Relaxed structures: amorphous SiO2/HfO2 with an oxide layer of 75% Ra and 25% Sc

Each slab has the added oxide between SiO2 below and HfO2 above. Learned potentials melted, quenched and relaxed it. DFT then relaxed only its middle, for up to 12 steps.

A slab (Hf24O105Ra6Sc2Si24), relaxed in r2SCAN:
161
Lattice="10.5 0 0 0 10.5 0 0 0 30" pbc="T T F"
O 7.487 4.775 5.328
O 4.785 4.361 5.437
O 6.222 2.207 5.6
O 2.153 3.563 5.797
O 9.976 4.324 5.762
O 9.567 6.902 5.793
Si 6.265 3.812 5.886
O 1.538 8.068 6.013
O 0.274 1.742 6.087
Si 8.825 5.439 6.091
O 9.984 9.557 6.182
O 6.051 10.086 6.16
O 8.296 1.01 6.254
Si 0.625 3.317 6.331
Si 3.409 4.463 6.32
O 2.889 5.972 6.342
O 4.306 8.141 6.417
Si 10.488 8.053 6.531
Si 6.728 1.001 6.584
Si 9.77 0.587 6.675
Si 2.859 7.511 6.782
Si 5.507 8.925 7.163
O 6.395 3.799 7.507
O 8.242 5.737 7.577
O 6.797 7.999 7.601
O 0.604 3.731 7.886
O 3.838 4.085 7.854
O 6.477 1.127 8.212
O 0.049 7.833 8.183
O 9.853 0.628 8.282
Si 7.15 6.618 8.395
O 2.609 7.785 8.366
Si 5.287 4.387 8.516
O 4.895 9.647 8.482
O 5.663 5.964 8.582
Si 1.272 8.165 9.181
Si 5.945 0.091 9.344
Si 0.742 3.426 9.453
O 1.293 9.76 9.474
Si 0.343 0.564 9.591
O 1.26 1.893 9.557
O 7.742 6.969 9.825
O 5.344 3.876 10.035
O 7.045 9.568 10.023
O 9.798 3.599 10.189
O 1.765 4.438 10.172
O 5.477 1.065 10.526
O 1.063 7.31 10.561
Si 7.827 8.336 10.678
O 9.394 8.641 10.816
O 10.129 0.614 11.072
O 7.693 2.556 11.308
Si 8.956 3.525 11.56
Si 5.13 4.288 11.586
Si 0.059 7.92 11.709
Si 6.362 1.691 11.775
Si 2.129 4.498 11.761
O 3.688 4.921 11.863
O 8.498 5.025 12.05
O 6.021 5.525 12.101
O 7.374 7.763 12.148
O 2.043 2.949 12.3
O 0.99 9.18 12.266
O 5.411 2.918 12.423
Si 10.486 10.457 12.532
Si 7.416 6.132 12.604
O 6.65 0.568 12.813
O 9.894 2.997 12.808
O 1.305 5.394 12.751
O 9.972 7.302 13.057
O 0.93 0.943 13.412
Si 0.901 2.575 13.366
O 9.336 9.991 13.546
Ra 2.229 7.338 14.051
O 7.568 6.401 14.171
Sc 8.418 8.34 14.238
O 1.082 3.006 14.89
Ra 5.829 1.089 15.094
Ra 9.272 4.556 15.153
O 7.154 9.344 15.514
O 8.178 2.064 15.894
O 0.902 5.987 15.939
Ra 0.195 0.591 16.141
O 9.354 8.111 16.398
O 1.53 8.648 16.384
Ra 2.812 4.234 16.55
O 3.705 0.305 16.743
O 6.824 7.043 17.151
Hf 7.705 8.79 17.278
Hf 0.48 7.185 17.354
O 3.609 6.867 17.52
Sc 3.123 8.924 17.523
O 9.82 3.421 17.658
Hf 7.99 2.316 17.794
O 6.035 1.616 18.049
O 8.627 0.029 18.094
O 7.09 4.149 18.197
O 1.479 5.342 18.547
Hf 4.179 0.98 18.553
O 9.237 6.224 18.695
O 3.468 2.877 18.836
Hf 6.985 6.023 18.771
O 5.058 9.563 18.791
O 2.316 10.371 18.85
O 1.714 7.852 18.935
Hf 10.43 4.385 19.273
Hf 3.246 6.51 19.461
O 7.502 8.181 19.572
O 5.296 6.754 19.651
O 8.702 2.05 19.754
O 10.12 8.723 19.969
Hf 8.932 0.121 20.118
O 0.922 2.966 20.156
Hf 5.596 8.68 20.41
Hf 1.627 9.342 20.352
Ra 6.333 2.892 20.537
Hf 9.109 7.11 20.6
O 3.509 8.255 20.629
Hf 2.712 2.993 20.73
O 3.741 1.145 20.824
O 3.508 4.941 20.78
O 7.512 5.773 20.843
O 7.081 0.013 20.922
O 0.056 5.77 20.936
O 0.31 0.328 20.972
O 5.47 4.147 22.553
O 8.964 4.149 22.552
O 1.967 4.151 22.555
O 1.972 9.4 22.559
O 5.465 9.399 22.552
O 8.966 9.398 22.555
O 8.967 1.425 22.749
O 1.968 6.678 22.749
O 5.468 6.676 22.747
O 8.968 6.677 22.75
O 1.967 1.428 22.751
O 5.465 1.427 22.752
Hf 0.217 0.315 23.04
Hf 3.716 0.313 23.041
Hf 7.215 0.314 23.037
Hf 0.217 5.565 23.037
Hf 3.717 5.564 23.035
Hf 7.216 5.564 23.036
Hf 1.967 2.901 24.139
Hf 5.466 2.901 24.14
Hf 8.966 2.902 24.137
Hf 1.969 8.149 24.141
Hf 5.468 8.15 24.137
Hf 8.967 8.15 24.14
O 0.214 4.197 24.51
O 3.718 4.196 24.511
O 7.217 4.198 24.513
O 0.216 9.446 24.515
O 3.72 9.445 24.517
O 7.214 9.447 24.512
O 0.216 1.756 24.564
O 3.715 1.754 24.566
O 7.217 1.756 24.562
O 0.218 7.005 24.564
O 3.719 7.003 24.562
O 7.218 7.005 24.561

A slab (Hf24O105Ra6Sc2Si24), relaxed in r2SCAN:
161
Lattice="10.5 0 0 0 10.5 0 0 0 30" pbc="T T F"
O 8.751 1.072 5.33
O 0.899 1.515 5.447
O 9.747 3.645 5.538
O 7.981 8.925 5.608
O 6.188 0.344 5.808
O 9.071 6.394 5.814
O 3.649 1.097 5.862
Si 9.928 2.061 5.918
Si 7.746 10.481 6.047
O 7.373 4.471 6.186
Si 8.949 4.845 6.319
Si 2.13 1.106 6.445
Si 8.864 7.868 6.489
O 10.311 8.581 6.568
Si 5.07 1.144 6.66
O 5.533 2.681 6.826
O 1.906 10.106 7.022
Si 6.373 3.944 7.337
O 9.815 1.931 7.547
O 2.064 2.247 7.579
O 8.029 0.079 7.653
O 5.334 5.141 7.678
Si 0.784 9.171 7.705
O 9.45 4.824 7.876
O 8.181 7.773 7.974
O 4.922 0.519 8.16
O 1.421 7.861 8.391
Si 9.256 0.728 8.486
O 7.304 3.575 8.631
O 10.433 10.126 8.717
O 3.167 4.187 8.827
Si 4.35 5.271 8.946
Si 2.384 2.801 9.042
O 3.718 6.763 9.026
Si 8.469 4.588 9.155
Si 2.139 7.03 9.546
O 7.73 5.924 9.641
Si 8.241 7.455 9.6
Si 4.753 0.841 9.743
O 8.808 1.435 9.85
O 3.511 1.902 9.834
O 1.244 5.662 9.842
O 1.085 2.965 9.925
O 6.275 1.159 10.212
O 9.439 4.219 10.375
O 5.04 4.941 10.362
O 9.69 7.613 10.356
Si 0.533 4.361 10.524
O 7.138 8.233 10.513
O 1.835 8.017 10.807
O 4.296 10.254 10.873
Si 7.665 1.452 10.997
Si 0.342 7.977 11.501
O 7.321 2.829 11.823
Si 4.641 5.42 11.857
O 5.332 6.859 12.047
Si 6.547 7.932 12.014
O 8.261 0.421 12.086
O 0.878 4.289 12.098
O 3.058 5.679 12.115
O 10.443 9.376 12.171
Si 4.801 10.412 12.428
O 0.594 6.811 12.627
O 6.01 9.347 12.618
O 5.203 1.51 12.702
O 5.107 4.165 12.782
Si 1.603 5.545 12.893
Si 6.124 2.869 12.961
Si 9.521 10.439 13.033
O 7.611 7.377 13.082
O 10.427 1.135 13.606
O 3.712 10.146 13.56
Ra 2.384 2.144 13.784
O 8.839 9.66 14.273
O 6.686 2.967 14.434
O 1.764 5.026 14.368
Hf 7.756 8.106 14.919
Ra 9.166 2.995 15.173
Sc 4.177 9.727 15.515
O 9.449 7.393 15.688
O 6.261 9.185 15.891
O 2.387 0.169 15.987
O 6.982 6.571 16.221
O 3.96 7.891 16.246
O 2.97 3.1 16.537
O 8.26 0.953 16.575
Ra 10.383 9.893 16.57
O 4.833 0.762 16.75
Ra 5.652 3.832 16.755
Ra 2.112 5.823 16.784
O 9.52 4.727 17.2
Hf 2.902 1.401 17.426
Hf 8.877 6.503 17.369
Hf 5.565 7.586 17.394
Hf 6.765 0.218 17.534
O 8.15 8.81 17.732
O 4.614 6.02 18.22
O 6.584 2.115 18.405
O 0.118 7.135 18.421
O 1.048 1.175 18.463
O 5.486 9.127 18.706
O 7.326 6.719 18.845
O 3.031 7.985 19.168
O 3.77 1.14 19.292
O 7.469 0.046 19.616
O 2.829 4.304 19.585
Hf 8.125 8.661 19.688
Hf 1.158 8.048 19.905
O 10.003 9.412 19.886
O 7.952 3.983 20.05
Sc 3.962 9.685 20.017
Hf 3.848 6.03 20.132
Hf 7.335 2.022 20.201
Ra 0.136 4.345 20.235
Hf 0.513 0.693 20.338
Hf 3.797 2.798 20.514
O 5.225 4.474 20.482
Hf 7.019 5.62 20.545
O 1.989 9.787 20.579
O 9.311 1.754 20.867
O 8.717 7.017 20.944
O 1.929 2.087 21.031
O 1.951 6.619 20.995
O 5.46 7.053 20.953
O 5.537 1.853 21.056
O 0.264 0.389 22.625
O 3.766 0.384 22.622
O 7.27 0.382 22.623
O 0.272 5.639 22.63
O 3.764 5.632 22.627
O 7.265 5.633 22.625
O 0.267 2.917 22.816
O 3.767 2.91 22.819
O 7.269 2.909 22.819
O 0.269 8.165 22.819
O 3.767 8.158 22.821
O 7.269 8.159 22.82
Hf 2.015 1.798 23.105
Hf 5.517 1.796 23.107
Hf 9.019 1.797 23.108
Hf 2.017 7.046 23.113
Hf 5.517 7.045 23.11
Hf 9.019 7.048 23.109
Hf 0.268 4.383 24.211
Hf 3.766 4.381 24.21
Hf 7.268 4.381 24.208
Hf 0.268 9.635 24.209
Hf 3.768 9.632 24.207
Hf 7.269 9.632 24.208
O 2.016 0.427 24.578
O 5.517 0.425 24.579
O 9.016 0.425 24.583
O 2.015 3.233 24.634
O 5.518 3.233 24.633
O 9.019 3.233 24.636
O 2.018 5.676 24.59
O 5.516 5.674 24.583
O 9.015 5.675 24.58
O 2.018 8.486 24.637
O 5.518 8.484 24.634
O 9.019 8.484 24.636

A slab (Hf24O105Ra6Sc2Si24), relaxed in r2SCAN:
161
Lattice="10.5 0 0 0 10.5 0 0 0 31" pbc="T T F"
O 8.5 3.417 5.498
O 6.526 1.433 6.016
Si 7.221 2.867 6.417
O 3.839 0.305 6.586
O 5.876 3.805 6.63
Si 9.366 3.855 6.887
Si 5.399 0.698 6.982
O 9.153 5.465 7.039
O 0.466 3.497 7.107
O 6.089 9.77 7.25
O 1.533 9.385 7.437
Si 2.679 0.043 7.733
O 3.312 3.668 7.73
O 8.234 2.994 7.769
O 7.688 7.738 7.828
Si 4.943 3.433 7.941
O 1.906 1.447 7.965
Si 1.785 3.06 8.032
O 5.182 1.82 8.172
Si 8.811 6.591 8.16
O 10.291 7.312 8.352
Si 6.584 8.789 8.417
Si 1.046 8.331 8.616
O 5.242 8.067 9.04
O 5.672 4.279 9.12
O 2.461 7.602 9.059
O 3.459 9.999 9.079
O 8.081 5.749 9.358
O 1.367 3.552 9.528
O 7.314 9.8 9.466
Si 3.756 8.474 9.611
O 0.505 9.265 9.83
Si 6.949 4.798 10.016
O 7.953 3.687 10.651
Si 1.305 3.311 11.095
Si 7.343 10.052 11.067
O 3.861 8.306 11.211
O 6.208 5.535 11.273
Si 10.374 9.107 11.336
O 7.08 1.086 11.54
O 10.311 2.827 11.502
O 8.82 9.579 11.494
O 1.569 4.823 11.559
O 10.395 7.507 11.628
O 2.408 2.35 11.836
Si 9.012 3.708 11.877
O 6.248 9.186 11.879
O 5.573 3.179 12.252
Si 5.393 4.784 12.457
O 9.522 5.127 12.485
O 3.864 5.316 12.516
Si 4.75 8.79 12.511
O 0.653 9.953 12.46
Si 6.755 2.145 12.718
Si 2.304 5.185 12.939
Si 10.249 6.582 12.948
O 8.122 3.004 13.061
O 4.035 9.827 13.42
Si 2.448 2.292 13.48
O 1.316 6.334 13.519
O 5.25 7.547 13.507
O 2.185 3.88 13.929
O 6.04 5.127 13.919
Si 0.371 0.069 13.975
O 1.192 1.509 14.04
O 6.318 1.447 14.109
O 9.296 7.125 14.085
O 3.761 1.922 14.323
O 9.368 0.429 14.351
Ra 7.559 9.209 14.594
Si 5.352 6.424 14.697
O 0.98 9.668 15.146
Si 5.051 1.381 15.172
Ra 8.599 4.867 15.301
O 3.939 6.093 15.339
O 6.439 6.881 15.809
Ra 3.095 8.585 15.877
O 5.142 10.412 15.886
O 5.16 2.271 16.517
Ra 2.718 4.17 16.628
O 0.269 5.708 16.75
Ra 10.27 0.337 17.219
O 7.63 0.756 17.512
Hf 5.812 0.458 17.845
O 8.098 5.695 17.813
Sc 6.702 7.168 17.83
O 0.82 2.837 18.011
O 8.341 8.319 17.969
O 5.254 8.739 18.071
Hf 9.906 6.6 18.17
O 0.69 8.257 18.302
Ra 8.066 3.21 19.021
O 5.469 1.967 19.168
O 10.346 5.163 19.642
O 2.966 4.637 19.715
Hf 1.155 3.47 19.789
O 5.959 4.634 19.819
O 2.892 7.391 19.787
Hf 8.156 8.909 19.916
O 2.891 9.919 19.897
O 6.405 10.096 19.868
O 9.806 10.158 19.906
O 6.708 7.36 20.033
Sc 4.63 8.524 20.063
Hf 1.262 8.629 20.132
O 2.644 2.157 20.34
Hf 4.452 3.249 20.295
O 9.526 7.504 20.377
O 10.355 2.321 20.664
O 7.915 1.761 21.323
Hf 2.901 6.02 21.31
Hf 6.258 5.812 21.352
Hf 3.002 0.575 21.51
Hf 10.054 5.924 21.534
O 4.638 7.016 21.528
Hf 6.342 0.642 21.585
Hf 9.687 0.775 21.573
O 1.212 7.17 21.603
O 4.713 1.792 21.725
O 1.162 4.614 21.849
O 8.163 5.135 21.82
O 4.56 4.535 21.919
O 8.078 9.741 21.902
O 4.616 9.763 21.869
O 1.117 10.162 21.861
O 2.872 2.804 23.517
O 6.368 2.808 23.52
O 9.874 2.812 23.516
O 2.873 8.056 23.508
O 6.373 8.059 23.513
O 9.872 8.061 23.517
O 2.874 0.083 23.711
O 6.375 0.087 23.706
O 9.874 0.088 23.703
O 2.872 5.33 23.704
O 6.374 5.334 23.707
O 9.871 5.338 23.714
Hf 1.119 4.219 23.999
Hf 4.622 4.215 23.998
Hf 8.123 4.222 24.001
Hf 1.123 9.47 23.995
Hf 4.624 9.469 23.995
Hf 8.124 9.47 23.995
Hf 2.873 1.553 25.101
Hf 6.374 1.553 25.101
Hf 9.874 1.555 25.097
Hf 2.874 6.803 25.092
Hf 6.374 6.806 25.096
Hf 9.873 6.808 25.102
O 1.122 0.404 25.524
O 4.626 0.406 25.522
O 8.124 0.405 25.523
O 1.119 2.847 25.473
O 4.619 2.848 25.477
O 8.125 2.846 25.471
O 1.125 5.657 25.525
O 4.623 5.657 25.518
O 8.121 5.658 25.53
O 1.125 8.098 25.468
O 4.622 8.098 25.466
O 8.123 8.1 25.469

A slab (Hf24O105Ra6Sc2Si24), relaxed in r2SCAN:
161
Lattice="10.5 0 0 0 10.5 0 0 0 30" pbc="T T F"
O 1.021 2.878 5.491
O 8.848 3.365 5.471
O 9.662 0.844 5.621
O 8.934 8.699 5.618
O 3.728 3.622 5.656
O 1.872 5.429 5.678
O 8.555 5.945 5.7
O 5.6 1.878 5.959
Si 10.038 2.383 6.011
O 6.349 4.383 5.952
Si 2.183 3.877 6.086
Si 7.954 4.515 6.217
O 3.03 7.819 6.305
Si 5.149 3.364 6.404
Si 9.135 7.288 6.42
Si 8.817 10.15 6.353
O 4.617 9.996 6.473
O 7.244 10.468 6.47
Si 1.817 6.752 6.633
O 0.26 7.228 6.597
Si 5.798 0.552 6.849
Si 4.233 8.568 7.14
O 5.679 7.827 7.335
O 10.024 2.492 7.638
O 2.139 3.711 7.707
O 8.171 4.303 7.832
O 8.223 7.359 7.778
O 9.385 9.998 7.854
O 4.959 3.397 8.032
O 2.187 6.271 8.144
O 5.723 0.973 8.431
Si 6.803 7.678 8.504
Si 9.48 3.697 8.58
O 0.044 4.913 8.683
Si 1.66 4.864 8.739
O 3.749 8.803 8.654
O 1.15 9.013 8.651
Si 10.202 9.527 9.135
Si 5.41 2.419 9.214
O 6.443 6.302 9.34
O 6.778 8.986 9.421
Si 2.51 9.242 9.533
O 2.697 0.284 9.87
O 10.451 0.423 9.979
O 9.257 2.911 9.978
O 6.458 3.441 9.963
O 9.264 8.668 10.146
O 2.276 4.713 10.212
O 4.308 2.173 10.379
Si 6.262 5.08 10.42
O 7.964 0.58 10.482
Si 7.86 9.473 10.508
Si 9.396 1.443 10.712
O 4.708 5.077 10.947
O 2.512 8.409 10.916
Si 3.107 1.291 11.04
O 1.783 2.029 11.533
Si 3.211 4.945 11.527
O 7.223 5.216 11.661
O 5.005 7.853 11.91
O 7.463 8.912 11.955
Si 3.386 7.837 12.143
O 3.805 0.571 12.32
O 9.554 1.616 12.269
O 0.648 4.335 12.394
O 2.886 6.33 12.356
O 3.153 3.774 12.673
Ra 9.406 6.064 12.726
Si 1.562 3.119 12.768
Si 6.2 8.433 12.844
Ra 6.316 2.917 12.942
O 3.17 8.77 13.477
O 5.613 9.795 13.576
Si 4.012 10.205 13.674
O 8.516 3.717 14.032
O 6.858 7.666 14.067
Sc 9.507 2.089 14.217
O 1.165 2.414 14.179
O 7.929 0.909 14.6
Sc 7.716 9.552 14.992
O 3.708 0.382 15.055
O 6.198 4.219 15.34
O 9.517 8.678 15.338
O 9.782 5.556 15.443
Hf 8.08 4.388 15.929
Ra 5.248 6.842 16.163
O 9.384 2.71 16.486
Hf 9.669 7.169 16.548
Ra 1.407 3.815 16.583
Ra 1.718 9.895 16.596
Ra 5.432 1.873 16.741
O 6.756 9.526 16.688
O 7.745 6.322 16.874
O 1.129 7.093 17.023
O 7.369 3.881 17.841
O 3.78 5.307 17.824
O 2.424 1.526 17.954
O 3.525 8.305 18.166
O 9.1 8.28 18.27
O 7.535 1.094 18.517
Hf 8.858 2.693 18.519
O 9.529 4.864 18.472
Hf 2.376 6.662 18.558
Hf 7.364 9.425 18.59
Hf 7.498 5.845 18.924
O 6.316 7.72 18.953
O 1.873 4.768 19.229
O 5.18 2.685 19.288
O 0.691 10.108 19.357
O 0.191 2.695 19.509
Hf 4.134 4.457 19.715
O 5.792 10.15 19.734
Hf 1.824 1.334 19.763
O 5.938 5.203 19.768
O 0.772 6.932 19.864
Hf 4.496 8.551 19.921
Hf 10.109 8.618 20
Hf 0.109 4.97 20.091
Hf 6.372 1.544 20.241
O 3.545 6.625 20.333
O 7.98 2.857 20.412
O 8.73 6.41 20.423
O 8.462 9.761 20.387
O 3.19 10.027 20.439
O 2.988 2.872 20.52
O 9.823 1.23 22.043
O 9.823 4.726 22.047
O 9.823 8.231 22.045
O 4.575 1.233 22.062
O 4.573 4.732 22.062
O 4.576 8.227 22.061
O 2.047 1.229 22.25
O 7.294 1.227 22.246
O 7.294 4.728 22.24
O 7.295 8.226 22.237
O 2.049 4.726 22.252
O 2.05 8.231 22.251
Hf 3.165 2.977 22.548
Hf 8.412 2.978 22.525
Hf 3.166 6.479 22.545
Hf 8.414 6.477 22.525
Hf 3.164 9.98 22.544
Hf 8.412 9.977 22.524
Hf 0.571 1.227 23.633
Hf 5.83 1.226 23.644
Hf 0.575 4.725 23.635
Hf 5.831 4.727 23.641
Hf 0.575 8.228 23.632
Hf 5.832 8.225 23.64
O 4.536 2.981 24.021
O 9.78 2.977 24
O 4.535 6.479 24.021
O 9.782 6.478 23.999
O 4.535 9.98 24.016
O 9.779 9.983 23.998
O 1.723 2.975 24.069
O 6.979 2.978 24.058
O 1.721 6.477 24.061
O 6.979 6.477 24.056
O 1.72 9.978 24.065
O 6.978 9.972 24.058

A slab (Hf24O105Ra6Sc2Si24), relaxed in r2SCAN:
161
Lattice="10.5 0 0 0 10.5 0 0 0 30" pbc="T T F"
O 0.058 4.29 5.327
O 0.013 8.662 5.319
O 9.067 2.102 5.436
O 8.322 10.027 5.398
O 1.52 6.485 5.57
O 8.272 7.332 5.593
O 6.614 1.457 5.717
O 2.605 4.09 5.692
O 2.578 8.879 5.659
O 8.034 4.657 5.79
Si 9.26 3.594 5.996
Si 1.286 8.006 6.048
Si 9.034 8.709 5.969
Si 8.101 0.973 6.072
Si 1.323 4.971 6.067
O 4.821 10.1 6.083
O 4.25 2.17 6.176
O 4.728 7.453 6.213
O 4.949 4.838 6.515
Si 3.943 8.838 6.509
Si 5.319 1.043 6.572
Si 3.852 3.66 6.605
Si 8.076 6.075 6.597
Si 5.199 6.271 7.219
O 6.773 6.34 7.48
O 9.481 3.463 7.614
O 9.126 8.83 7.593
O 8.233 0.871 7.695
O 1.112 4.947 7.695
O 9.29 6.03 7.678
O 1.049 8.034 7.66
O 3.565 8.89 8.088
O 5.707 0.946 8.163
O 3.523 3.583 8.165
Si 10.117 4.784 8.317
Si 10.39 8.672 8.596
O 4.507 6.543 8.667
Si 7.152 0.854 8.914
O 1.491 1.993 8.942
O 0.224 10.155 9.078
Si 4.08 7.976 9.342
Si 2.799 2.942 9.445
O 10.198 7.601 9.773
O 7.455 10.031 9.782
Si 0.966 0.786 9.927
O 10.098 4.587 9.908
O 6.846 2.079 9.961
O 5.439 8.463 10.059
O 4.04 2.276 10.236
O 2.124 4.038 10.468
O 2.99 8.025 10.571
O 2.187 0.046 10.717
Si 6.314 9.558 10.827
Si 5.489 1.975 10.921
O 10.443 1.438 10.964
Si 0.71 4.5 11.09
O 5.405 0.332 11.254
Si 10.408 7.374 11.351
Si 2.279 9.161 11.556
O 0.775 6.017 11.694
O 0.77 8.622 11.888
O 8.948 7.265 11.969
O 6.957 9.001 12.191
O 5.71 2.756 12.277
Si 10.072 1.998 12.446
O 0.249 3.602 12.384
O 8.52 2.197 12.583
Si 7.646 7.657 12.841
O 6.574 6.513 13.047
O 2.922 9.357 13.024
Sc 7.25 3.487 13.437
O 2.946 1.667 13.476
O 0.25 1.161 13.623
Ra 3.83 6.449 13.872
O 8.654 4.887 14.019
Ra 5.42 0.42 14.1
O 2.209 4.244 14.35
O 8.184 8.078 14.326
Hf 1.895 0.113 14.448
Hf 0.096 4.82 14.452
Si 2.864 2.78 14.647
O 5.94 4.526 14.693
O 0.605 6.626 14.775
O 7.221 2.261 15.061
Hf 7.034 6.098 15.241
O 4.299 2.679 15.374
O 0.597 9.452 15.361
O 5.61 7.386 15.547
Hf 9.72 7.995 15.624
O 1.837 2.111 15.772
O 3.3 10.379 15.871
O 10.329 4.007 16.243
Hf 6.071 3.148 16.4
O 8.817 6.292 16.397
Ra 9.387 1.127 16.479
O 6.701 5.061 17.056
O 8.98 9.03 17.064
O 5.57 1.277 17.163
Hf 3.583 1.241 17.415
Hf 1.47 3.567 17.529
Ra 6.293 9.008 17.493
Hf 8.677 4.657 17.72
O 7.658 2.904 17.838
O 3.476 3.292 17.796
O 1.454 1.58 18.191
O 1.577 5.481 18.238
Ra 1.643 8.752 18.645
O 10.259 3.627 18.779
O 3.858 0.015 18.94
O 9.159 1.069 19.232
O 4.117 7.887 19.22
O 8.863 5.741 19.36
Ra 4.3 5.315 19.572
Hf 0.361 1.722 19.886
Sc 7.398 1.814 19.918
Hf 0.503 5.424 19.948
O 6.79 8.065 19.869
O 10.438 7.479 20.27
Hf 4.746 9.294 20.38
O 1.269 0.077 20.537
O 6.201 0.254 20.503
O 1.551 3.544 20.493
O 6.674 3.614 20.634
Hf 8.489 7.421 20.563
O 2.039 6.252 20.991
O 8.149 1.391 21.788
O 3.353 9.518 21.884
O 0.223 1.835 21.983
O 10.416 5.057 22.038
O 8.221 6.144 22.136
O 8.393 8.974 22.192
O 4.804 5.358 22.252
O 5.708 8.732 22.334
Hf 1.597 0.181 22.533
Hf 1.311 3.526 22.498
Hf 6.296 3.839 22.519
Hf 6.738 0.078 22.601
O 5.601 1.917 22.674
Hf 1.203 6.788 22.755
O 0.745 8.757 22.87
O 2.624 2.077 23.025
Hf 6.875 7.261 23.281
Hf 9.295 1.762 23.444
O 2.24 4.983 23.504
O 7.929 3.258 23.565
Hf 9.084 5.07 23.661
Hf 4.083 8.897 23.736
Hf 9.468 9.041 23.902
O 6.806 5.333 23.967
O 2.787 7.311 23.962
O 8.118 0.219 24.109
O 0.116 0.313 24.054
Hf 4.21 1.668 24.107
O 10.391 3.451 24.087
Hf 4.094 5.571 24.067
O 10.167 6.73 24.147
O 5.402 10.478 24.227
O 2.888 10.46 24.266
O 5.172 7.283 24.5
O 4.541 3.618 24.581
O 7.934 8.019 24.674

A slab (Hf24O105Ra6Sc2Si24), relaxed in r2SCAN:
161
Lattice="10.5 0 0 0 10.5 0 0 0 30" pbc="T T F"
O 4.976 3.59 5.455
O 7.311 4.863 5.507
O 5.118 6.359 5.515
O 6.064 8.851 5.567
O 5.819 0.955 5.656
O 8.28 0.032 5.788
O 0.345 1.408 5.834
O 8.697 2.614 5.761
O 3.318 1.573 5.934
Si 5.746 4.946 5.971
Si 4.845 2.131 6.207
Si 5.002 7.804 6.245
O 3.46 8.271 6.17
Si 6.719 10.214 6.192
Si 9.296 1.217 6.337
Si 8.514 4.124 6.319
O 9.864 5.05 6.265
Si 1.825 1.175 6.511
O 1.703 10.051 6.517
O 1.164 7.209 6.722
Si 2.095 8.552 6.997
Si 0.31 5.913 7.296
O 5.679 4.941 7.604
O 5.481 2.404 7.717
O 1.847 2.175 7.799
O 7.958 3.794 7.816
O 5.318 7.782 7.845
O 6.62 9.999 7.829
O 9.252 0.925 7.967
O 1.253 4.799 8.029
Si 6.4 3.652 8.288
O 9.771 6.56 8.322
O 2.117 8.838 8.596
Si 1.799 3.466 8.778
Si 5.643 9.071 8.778
O 8.858 8.914 8.996
O 4.357 10.012 9.096
O 3.329 3.899 9.249
Si 9.153 0.016 9.307
Si 9.043 7.316 9.577
Si 2.961 9.59 9.751
O 0.121 0.279 9.909
O 6.072 4.061 9.883
O 7.921 6.072 9.871
O 1.071 2.831 10.08
O 4.452 6.136 10.166
O 5.915 8.387 10.235
O 8.068 0.701 10.303
O 2.522 0.501 10.373
Si 4.296 4.53 10.407
O 8.386 3.328 10.633
Si 1.136 1.293 10.65
Si 7.523 4.706 10.695
Si 4.646 7.539 10.949
O 3.302 8.464 10.861
O 9.666 7.51 11.058
Si 7.935 1.909 11.431
O 4.065 4.107 11.869
O 6.484 1.923 12.037
O 0.967 1.347 12.241
O 7.163 5.028 12.195
O 9.797 9.821 12.258
O 4.953 7.416 12.497
Si 9.421 8.283 12.52
O 8.971 1.706 12.704
O 7.892 8.174 13.033
Si 10.227 0.677 13.09
Sc 6.624 6.632 13.169
Ra 5.552 10.309 13.259
O 10.428 7.682 13.618
Ra 3.387 4.801 14.386
O 0.074 0.382 14.605
Ra 6.969 3.3 14.633
O 10.235 5.406 14.77
O 6.009 5.883 14.761
Si 0.411 6.905 14.957
O 2.002 6.928 15.028
O 3.99 0.209 15.286
O 6.647 0.758 15.569
O 1.368 3.526 15.719
Si 10.458 4.265 15.907
O 9.156 3.322 16.043
Ra 2.011 9.484 16.328
O 10.298 7.509 16.357
O 4.869 2.905 16.453
Ra 8.957 0.124 16.629
Hf 5.073 0.859 16.721
Ra 6.483 7.061 16.981
O 6.96 4.263 17.31
O 0.003 4.922 17.461
Sc 1.812 3.147 17.662
O 5.473 9.551 17.754
O 2.939 1.529 17.929
O 10.458 2.195 18.043
O 3.278 4.597 18.05
Hf 8.72 3.708 18.128
O 8.456 8.328 18.14
Hf 5.259 3.754 18.242
O 7.942 1.816 18.379
Hf 10.136 6.991 18.404
O 0.323 8.908 18.73
O 3.146 8.975 18.709
O 8.468 5.694 18.812
O 5.281 1.845 19.027
O 5.257 5.687 19.163
O 1.441 6.681 19.526
Hf 5.034 9.051 19.631
O 1.677 3.1 19.779
Hf 3.279 1.743 19.906
O 6.78 3.755 19.922
Hf 3.206 5.53 19.875
Hf 0.121 1.841 19.959
Hf 8.29 8.981 19.992
Hf 7.148 1.718 20.145
O 6.605 7.684 20.052
Hf 1.832 8.799 20.06
O 6.646 10.266 20.131
O 1.547 0.39 20.233
Hf 7.082 5.729 20.225
O 9.324 3.353 20.388
O 9.148 0.357 20.512
O 4.039 3.684 20.518
O 4.129 0.063 20.626
O 3.889 7.349 20.559
O 9.324 7.324 20.564
O 7.984 8.952 22.149
O 2.735 1.944 22.158
O 7.986 1.939 22.157
O 2.738 5.436 22.153
O 7.985 5.441 22.153
O 2.735 8.953 22.15
O 5.261 1.938 22.347
O 0.008 8.943 22.346
O 0.011 1.942 22.356
O 0.008 5.439 22.35
O 5.259 5.435 22.354
O 5.258 8.938 22.35
Hf 4.142 0.189 22.639
Hf 9.392 0.192 22.641
Hf 4.143 3.685 22.644
Hf 9.394 3.688 22.645
Hf 4.148 7.187 22.64
Hf 9.396 7.192 22.637
Hf 1.479 1.94 23.744
Hf 6.726 1.936 23.739
Hf 1.48 5.439 23.735
Hf 6.731 5.435 23.738
Hf 1.479 8.943 23.734
Hf 6.731 8.94 23.735
O 2.768 0.192 24.112
O 8.018 0.188 24.114
O 2.77 3.69 24.116
O 8.018 3.691 24.113
O 2.772 7.192 24.106
O 8.023 7.193 24.106
O 0.327 0.189 24.168
O 5.575 0.189 24.165
O 0.33 3.693 24.171
O 5.578 3.684 24.169
O 0.333 7.191 24.159
O 5.583 7.187 24.165
